Relaxed structures from a DFT study of an O vacancy in a stack of monoclinic HfO2(010) between TiN(001) electrodes with 3.7 more O per nm²

They can include metastable forms and reference structures, such as a clean host or a free molecule. Learned potentials proposed many of the starting structures, and made any amorphous part.

A periodic cell (Hf56N60O119Ti60), relaxed in HSE06:
295
Lattice="10.59 0 0 3.6134 10.0883 0 -0.6001 1.0899 30.2853" pbc="T T T"
Ti 2.573 1.545 0.033
Ti 9.098 2.543 -0.002
Ti 3.284 5.866 0.007
Ti 9.637 6.544 0.01
Ti 5.621 7.596 0.015
Ti 11.995 8.224 0.015
Ti 6.719 0.818 0.051
N 4.64 1.193 0.116
N 2.914 3.731 0.114
N 11.779 6.175 0.122
N 7.634 7.063 0.125
N 3.494 7.947 0.116
N 5.892 9.633 0.114
N 11.105 2.039 0.161
N 6.999 2.861 0.153
N 9.374 4.516 0.164
N 5.279 5.393 0.199
N 9.987 8.711 0.174
N 6.694 0.754 2.123
N 2.576 1.608 2.13
N 9.056 2.431 2.133
N 4.945 3.272 2.141
N 11.435 4.114 2.145
N 3.211 5.814 2.139
N 9.682 6.618 2.133
N 5.572 7.502 2.114
N 12.034 8.308 2.133
N 3.817 10.013 2.124
Ti 8.728 0.326 2.171
Ti 4.662 1.156 2.203
Ti 11.106 2.035 2.181
Ti 6.994 2.888 2.232
Ti 2.89 3.712 2.217
Ti 9.371 4.519 2.232
N 7.311 4.959 2.169
Ti 5.276 5.403 2.235
Ti 11.74 6.196 2.222
Ti 7.614 7.057 2.23
Ti 3.523 7.916 2.213
Ti 9.973 8.713 2.219
N 7.942 9.165 2.154
Ti 5.884 9.593 2.199
Ti 6.693 0.733 4.234
Ti 5.553 7.507 4.216
N 8.74 0.327 4.28
N 4.629 1.166 4.272
Ti 2.557 1.591 4.261
N 11.104 2.009 4.272
Ti 9.065 2.399 4.282
N 6.996 2.845 4.282
Ti 4.919 3.253 4.304
N 2.882 3.692 4.263
Ti 11.434 4.085 4.329
N 9.363 4.52 4.287
Ti 7.302 4.938 4.328
N 5.249 5.38 4.276
Ti 3.187 5.799 4.301
N 11.729 6.207 4.271
Ti 9.681 6.63 4.267
N 7.615 7.052 4.278
N 3.503 7.905 4.268
Ti 12.04 8.332 4.269
N 9.984 8.728 4.274
Ti 7.946 9.171 4.327
N 5.873 9.581 4.263
Ti 3.807 10.017 4.309
Ti 4.634 1.163 6.333
Ti 6.988 2.831 6.349
Ti 2.903 3.692 6.322
Ti 9.334 4.517 6.34
Ti 5.268 5.395 6.321
Ti 11.693 6.206 6.328
Ti 7.589 7.03 6.327
Ti 3.51 7.907 6.332
Ti 9.961 8.711 6.339
Ti 5.895 9.523 6.326
Ti 8.707 0.328 6.369
N 6.671 0.731 6.432
N 2.573 1.573 6.403
Ti 11.085 1.997 6.384
N 9.044 2.416 6.443
N 4.933 3.267 6.426
N 11.416 4.104 6.444
N 7.294 4.928 6.448
N 3.183 5.799 6.386
N 9.651 6.616 6.429
N 5.549 7.473 6.392
N 12.027 8.305 6.428
N 7.929 9.141 6.423
N 3.804 9.992 6.401
N 8.713 0.302 8.373
N 4.628 1.163 8.42
N 2.887 3.697 8.386
N 9.372 4.489 8.447
N 5.228 5.391 8.417
Ti 3.207 5.839 8.409
N 11.676 6.217 8.415
N 7.566 7.033 8.397
N 5.867 9.553 8.379
Ti 2.615 1.506 8.46
N 6.959 2.796 8.541
Ti 4.856 3.285 8.509
Ti 11.472 4.146 8.509
Ti 7.245 4.919 8.543
Ti 9.622 6.55 8.54
N 3.488 7.909 8.487
Ti 11.937 8.276 8.527
N 9.981 8.704 8.518
Ti 7.946 9.147 8.511
Ti 3.803 9.928 8.457
Ti 6.673 0.755 8.572
N 0.526 1.986 8.582
Ti 9.033 2.464 8.566
Ti 5.621 7.47 8.673
O 2.987 6.046 10.331
O 2.512 1.309 10.403
O 9.267 6.668 10.419
O 9.145 2.177 10.492
O 4.7 3.418 10.54
O 7.322 4.574 10.469
O 5.464 7.63 10.453
O 8.134 9.251 10.486
O 3.613 9.949 10.488
O 6.891 0.738 10.574
O 1.273 3.864 10.584
O 11.942 8.463 10.612
Hf 0.638 2.002 10.888
Hf 3.632 7.808 11.128
Hf 6.461 2.766 11.318
Hf 9.863 8.395 11.339
Hf 3.07 4.502 11.555
Hf 12.369 10.429 11.569
Hf 8.226 5.606 11.942
Hf 7.201 10.481 11.853
O 5.148 1.507 12.477
O 4.044 6.293 12.524
O 10.322 1.348 12.614
O 9.867 6.772 12.711
O 7.699 1.748 12.935
O 6.682 4.151 12.874
O 3.02 8.868 12.864
O 11.081 9.293 12.923
O 2.311 1.854 12.955
O 9.255 4.28 13.042
O 8.516 9.121 12.98
O 5.904 9.384 12.975
O 1.652 4.734 13.114
O 7 6.65 13.126
O 4.117 3.871 13.18
Hf 5.306 5.472 13.882
Hf 0.948 0.51 13.964
Hf 9.783 10.583 13.953
Hf 10.634 5.464 14.06
Hf 7.96 3.271 14.409
Hf 7.108 8.29 14.385
Hf 2.646 3.332 14.478
Hf 12.436 8.468 14.496
O 5.405 7.22 15.05
O 0.971 2.182 15.137
O 6.276 2.179 15.103
O 10.865 7.236 15.094
O 3.25 9.704 15.43
O 6.749 4.618 15.515
O 9.389 4.603 15.525
O 4.082 4.676 15.534
O 8.55 9.668 15.462
O 11.199 9.735 15.537
O 5.898 9.659 15.568
O 1.399 4.621 15.657
O 3.617 2.156 15.847
O 8.904 2.152 15.848
O 2.784 7.224 15.813
O 8.099 7.188 15.828
Hf 5.302 3.242 16.559
Hf 10.596 3.226 16.624
Hf 4.486 8.263 16.552
Hf 9.762 8.264 16.563
Hf 2.72 5.522 17.042
Hf 7.999 5.496 17.018
Hf 7.175 10.545 17.022
Hf 12.456 10.58 17.064
O -0.039 1.509 17.731
O 5.27 1.516 17.699
O 9.73 6.55 17.686
O 4.435 6.575 17.706
O 1.262 4.102 18.123
O 3.91 4.119 18.141
O 6.559 4.114 18.056
O 9.201 4.113 18.15
O 5.733 9.144 18.07
O 8.384 9.139 18.107
O 3.076 9.153 18.11
O 11.02 9.162 18.05
O 2.613 1.504 18.491
O 7.903 1.518 18.509
O 7.07 6.548 18.486
O 1.766 6.561 18.498
Hf 5.342 5.48 19.187
Hf 10.631 5.489 19.201
Hf 4.514 10.514 19.192
Hf 9.791 10.533 19.183
Hf 2.623 3.227 19.623
Hf 7.92 3.24 19.64
Hf 7.09 8.266 19.609
Hf 12.381 8.273 19.623
O 0.914 2.147 20.322
O 6.197 2.17 20.301
O 5.374 7.196 20.31
O 10.66 7.212 20.306
O 3.22 9.634 20.648
O 8.504 9.643 20.633
O 4.051 4.602 20.658
O 6.696 4.606 20.746
O 9.352 4.604 20.675
O 5.858 9.634 20.73
O 11.152 9.651 20.735
O 1.395 4.595 20.763
O 3.537 2.159 21.096
O 8.86 2.16 21.085
O 2.714 7.186 21.083
O 8.014 7.193 21.08
Hf 5.246 3.213 21.785
Hf 10.559 3.2 21.793
Hf 4.412 8.234 21.776
Hf 9.707 8.252 21.786
Hf 2.652 5.468 22.242
Hf 7.957 5.502 22.242
Hf 7.102 10.52 22.214
Hf 12.415 10.535 22.226
O 5.191 1.498 22.893
O -0.08 1.502 22.962
O 4.348 6.53 22.955
O 9.648 6.554 22.96
O 1.224 4.054 23.305
O 3.858 4.058 23.314
O 6.513 4.098 23.291
O 9.177 4.113 23.346
O 3.015 9.129 23.294
O 5.659 9.103 23.258
O 8.307 9.131 23.259
O 10.982 9.123 23.27
O 7.853 1.528 23.63
O 1.651 6.538 23.626
O 2.535 1.439 23.713
O 6.978 6.541 23.666
Hf 9.77 10.516 24.337
Hf 10.608 5.446 24.406
Hf 5.3 5.451 24.387
Hf 4.437 10.424 24.395
Hf 2.621 3.13 24.837
Hf 7.915 3.228 24.825
Hf 12.351 8.235 24.823
Hf 7.095 8.27 24.834
O 6.22 2.113 25.494
O 5.466 7.053 25.642
O 10.738 7.172 25.64
O 8.569 9.564 25.727
O 1.011 1.856 25.839
O 3.999 4.499 25.793
O 3.235 9.361 25.804
O 1.351 4.374 25.919
O 9.376 4.592 25.892
O 5.791 9.551 25.88
O 11.162 9.763 25.904
O 2.74 6.849 26.038
O 6.704 4.5 26.078
O 8.18 7.133 26.083
O 8.917 2.135 26.174
O 3.593 2.074 26.362
Hf 4.238 8.012 26.873
Hf 9.755 8.407 26.864
Hf 5.223 3.146 26.956
Hf 10.503 3.17 27.239
Hf 2.537 5.274 27.412
Hf 8.128 5.598 27.381
Hf 5.889 10.897 27.456
Hf 8.046 1.03 27.629
O 9.991 1.252 28.295
O 6.34 2.004 28.253
O 1.703 2.614 28.314
O 8.731 3.778 28.332
O 4.137 4.293 28.346
O 11.199 5.048 28.266
O 6.535 5.985 28.432
O 3.07 6.964 28.415
O 9.116 7.243 28.4
O 5.017 9.078 28.369
O 11.099 9.3 28.354
O 7.493 10.325 28.413
Ti 10.946 5.25 30.165
Ti 6.601 6.069 30.229
Ti 7.451 10.236 30.206
Ti 3.133 11.08 30.232
N 8.136 1.398 30.274
Ti 4.318 4.335 30.28

A periodic cell (Hf56N60O119Ti60), relaxed in HSE06:
295
Lattice="10.59 0 0 3.6134 10.0883 0 -0.6001 1.0899 30.2853" pbc="T T T"
Ti 6.75 0.857 0.021
Ti 2.545 1.567 0.008
Ti 9.113 2.566 0.012
Ti 4.931 3.258 0.035
Ti 3.3 5.92 0.003
Ti 9.656 6.567 0.008
Ti 5.631 7.633 0.004
N 8.739 0.359 0.101
N 4.665 1.218 0.142
N 11.132 2.065 0.138
N 7.011 2.892 0.14
N 2.927 3.758 0.11
N 11.787 6.222 0.114
N 7.649 7.096 0.122
N 3.509 7.978 0.103
N 5.893 9.666 0.136
N 9.386 4.549 0.162
N 5.292 5.446 0.193
N 10.005 8.755 0.173
N 6.714 0.797 2.124
N 2.595 1.644 2.117
N 9.078 2.476 2.121
N 4.96 3.318 2.126
N 11.453 4.157 2.121
N 3.228 5.856 2.126
N 9.702 6.658 2.123
N 5.589 7.546 2.113
N 12.059 8.348 2.117
N 3.832 10.052 2.114
Ti 8.768 0.359 2.206
Ti 4.658 1.195 2.22
Ti 11.127 2.063 2.201
Ti 7.022 2.917 2.224
Ti 2.901 3.755 2.211
Ti 9.396 4.571 2.224
N 7.33 4.999 2.156
Ti 5.285 5.443 2.229
Ti 11.765 6.241 2.222
Ti 7.644 7.103 2.223
Ti 3.522 7.969 2.216
Ti 10.01 8.759 2.226
N 7.959 9.202 2.151
Ti 5.889 9.637 2.213
Ti 9.078 2.465 4.249
Ti 4.961 3.311 4.248
Ti 5.597 7.539 4.238
N 8.764 0.377 4.274
Ti 6.709 0.793 4.28
N 4.653 1.218 4.273
Ti 2.597 1.644 4.265
N 11.132 2.059 4.271
N 7.021 2.894 4.281
N 2.912 3.744 4.266
Ti 11.452 4.149 4.294
N 9.388 4.572 4.276
Ti 7.322 4.985 4.309
N 5.278 5.424 4.278
Ti 3.235 5.848 4.281
N 11.754 6.262 4.273
Ti 9.683 6.677 4.265
N 7.64 7.1 4.27
N 3.531 7.952 4.27
Ti 12.057 8.376 4.253
N 10.007 8.78 4.281
Ti 7.959 9.213 4.297
N 5.898 9.63 4.265
Ti 3.841 10.059 4.299
Ti 8.77 0.374 6.344
Ti 4.647 1.241 6.325
Ti 0.541 2.079 6.34
Ti 7.029 2.887 6.333
Ti 2.908 3.767 6.322
Ti 9.399 4.555 6.329
Ti 5.27 5.423 6.326
Ti 11.747 6.281 6.324
Ti 7.629 7.082 6.318
Ti 3.525 7.949 6.323
Ti 10.016 8.77 6.334
Ti 5.898 9.605 6.322
N 6.711 0.792 6.428
N 2.593 1.639 6.421
N 9.088 2.472 6.432
N 4.959 3.322 6.394
N 11.45 4.177 6.428
N 7.328 4.978 6.433
N 3.216 5.866 6.429
N 9.69 6.668 6.419
N 5.588 7.525 6.391
N 12.056 8.367 6.425
N 7.959 9.206 6.418
N 3.842 10.048 6.425
N 8.765 0.374 8.405
N 4.641 1.216 8.398
N 0.569 2.076 8.448
N 7.028 2.858 8.41
N 2.913 3.769 8.377
N 9.408 4.548 8.441
N 5.267 5.427 8.429
N 11.722 6.303 8.431
N 7.624 7.08 8.352
N 3.533 7.973 8.386
N 9.992 8.766 8.436
N 5.91 9.63 8.407
Ti 6.761 0.869 8.538
Ti 2.558 1.58 8.524
Ti 7.29 4.892 8.538
Ti 9.619 6.606 8.535
Ti 7.986 9.266 8.512
Ti 3.811 9.96 8.529
Ti 9.185 2.498 8.646
Ti 4.84 3.336 8.6
Ti 11.514 4.252 8.559
Ti 3.258 5.959 8.555
Ti 5.706 7.504 8.608
Ti 11.951 8.346 8.654
O 4.807 3.233 10.395
O 9.236 6.656 10.421
O 5.771 7.596 10.416
O 7.003 0.957 10.528
O 2.369 1.489 10.512
O 9.44 2.255 10.54
O 1.226 4.26 10.498
O 7.301 4.502 10.474
O 3.171 6.407 10.465
O 8.186 9.345 10.482
O 3.596 9.826 10.512
O 11.707 8.584 10.556
Hf 0.775 2.485 11.391
Hf 6.382 2.743 11.415
Hf 4.175 8.033 11.44
Hf 9.799 8.357 11.401
Hf 12.417 10.476 11.585
Hf 8.08 5.624 11.938
Hf 7.108 10.467 11.854
Hf 2.499 5.295 12.014
O 5.058 1.491 12.529
O 10.276 1.429 12.743
O 4.002 6.578 12.846
O 9.619 6.786 12.782
O 5.639 9.177 12.763
O 2.949 9.061 12.932
O 10.98 9.27 12.902
O 7.657 1.713 12.978
O 1.119 3.955 12.965
O 6.494 4.106 12.964
O 9.065 4.291 13.022
O 8.337 9.139 13.026
O 2.302 1.6 13.1
O 3.716 4.129 13.09
O 6.837 6.609 13.145
Hf 5.211 5.407 13.99
Hf 10.558 5.441 14.003
Hf 4.406 10.421 14.003
Hf 9.726 10.516 13.992
Hf 7.902 3.225 14.433
Hf 7.056 8.189 14.437
Hf 12.346 8.205 14.419
Hf 2.559 3.153 14.492
O 6.231 2.107 15.14
O 0.921 2.02 15.216
O 5.392 7.114 15.174
O 10.73 7.121 15.165
O 9.341 4.522 15.535
O 3.188 9.546 15.485
O 5.858 9.572 15.502
O 8.509 9.589 15.506
O 11.146 9.59 15.518
O 1.378 4.521 15.572
O 4.046 4.525 15.555
O 6.689 4.555 15.562
O 3.589 2.044 15.844
O 8.847 2.061 15.84
O 2.724 7.102 15.845
O 8.04 7.115 15.839
Hf 10.539 3.133 16.602
Hf 5.262 3.151 16.603
Hf 4.409 8.17 16.59
Hf 9.723 8.197 16.579
Hf 2.655 5.415 17.039
Hf 7.958 5.421 17.038
Hf 7.121 10.453 17.023
Hf 12.4 10.467 17.029
O 5.198 1.434 17.735
O 10.47 1.433 17.75
O 4.351 6.48 17.745
O 9.66 6.485 17.726
O 1.218 4.029 18.09
O 6.517 4.036 18.089
O 3.025 9.07 18.137
O 5.679 9.078 18.055
O 8.328 9.069 18.138
O 10.975 9.086 18.063
O 3.868 4.026 18.157
O 9.157 4.037 18.163
O 2.553 1.434 18.482
O 7.843 1.443 18.489
O 7.008 6.482 18.489
O 12.301 6.478 18.495
Hf 5.299 5.413 19.198
Hf 10.591 5.416 19.194
Hf 4.46 10.455 19.184
Hf 9.756 10.463 19.192
Hf 2.592 3.145 19.625
Hf 7.888 3.155 19.638
Hf 7.054 8.197 19.62
Hf 12.346 8.194 19.627
O 0.892 2.076 20.333
O 6.181 2.085 20.338
O 5.348 7.128 20.326
O 10.635 7.133 20.323
O 4.026 4.535 20.672
O 9.325 4.538 20.685
O 3.189 9.576 20.661
O 5.832 9.573 20.73
O 8.479 9.583 20.66
O 11.129 9.578 20.74
O 1.374 4.522 20.755
O 6.672 4.531 20.766
O 3.534 2.088 21.089
O 8.852 2.088 21.075
O 2.701 7.121 21.075
O 7.997 7.13 21.077
Hf 10.539 3.143 21.791
Hf 5.229 3.157 21.796
Hf 4.391 8.188 21.774
Hf 9.691 8.193 21.786
Hf 2.635 5.407 22.226
Hf 7.941 5.442 22.235
Hf 7.085 10.459 22.218
Hf 12.394 10.479 22.224
O -0.114 1.456 22.979
O 5.145 1.479 22.974
O 4.323 6.489 22.96
O 9.625 6.506 22.972
O 1.21 4.004 23.303
O 3.841 4.018 23.311
O 6.492 4.039 23.32
O 9.168 4.063 23.339
O 3.003 9.08 23.291
O 5.649 9.059 23.258
O 8.301 9.086 23.268
O 10.964 9.08 23.269
O 7.811 1.503 23.611
O 1.639 6.487 23.61
O 2.505 1.405 23.692
O 6.962 6.494 23.655
Hf 9.779 10.465 24.337
Hf 5.283 5.424 24.381
Hf 10.604 5.402 24.401
Hf 4.434 10.389 24.392
Hf 2.616 3.092 24.827
Hf 7.933 3.204 24.82
Hf 7.103 8.218 24.829
Hf 12.38 8.167 24.812
O 10.77 7.107 25.65
O 6.418 1.938 25.722
O 5.484 7.01 25.654
O 8.59 9.517 25.739
O 1.061 1.811 25.846
O 4.006 4.457 25.788
O 3.256 9.317 25.799
O 1.358 4.336 25.921
O 9.366 4.572 25.885
O 5.816 9.505 25.872
O 11.201 9.674 25.857
O 2.783 6.805 26.018
O 9.036 2.105 26.082
O 6.693 4.442 26.07
O 8.206 7.087 26.06
O 3.658 2.031 26.31
Hf 4.264 7.99 26.881
Hf 9.778 8.35 26.852
Hf 5.222 3.146 26.974
Hf 10.501 3.146 27.24
Hf 7.939 1.043 27.424
Hf 2.546 5.261 27.411
Hf 8.122 5.582 27.39
Hf 5.949 10.873 27.416
O 9.856 1.27 28.286
O 6.347 2.034 28.315
O 1.701 2.562 28.302
O 8.735 3.79 28.318
O 4.138 4.271 28.342
O 11.219 5.042 28.262
O 11.073 9.364 28.331
O 6.53 6.006 28.422
O 3.075 6.967 28.4
O 9.12 7.23 28.393
O 5.024 9.114 28.36
O 7.525 10.358 28.431
Ti 10.963 5.271 30.162
Ti 6.609 6.108 30.23
Ti 7.48 10.279 30.233
Ti 3.132 11.115 30.179
Ti 11.393 9.364 30.279
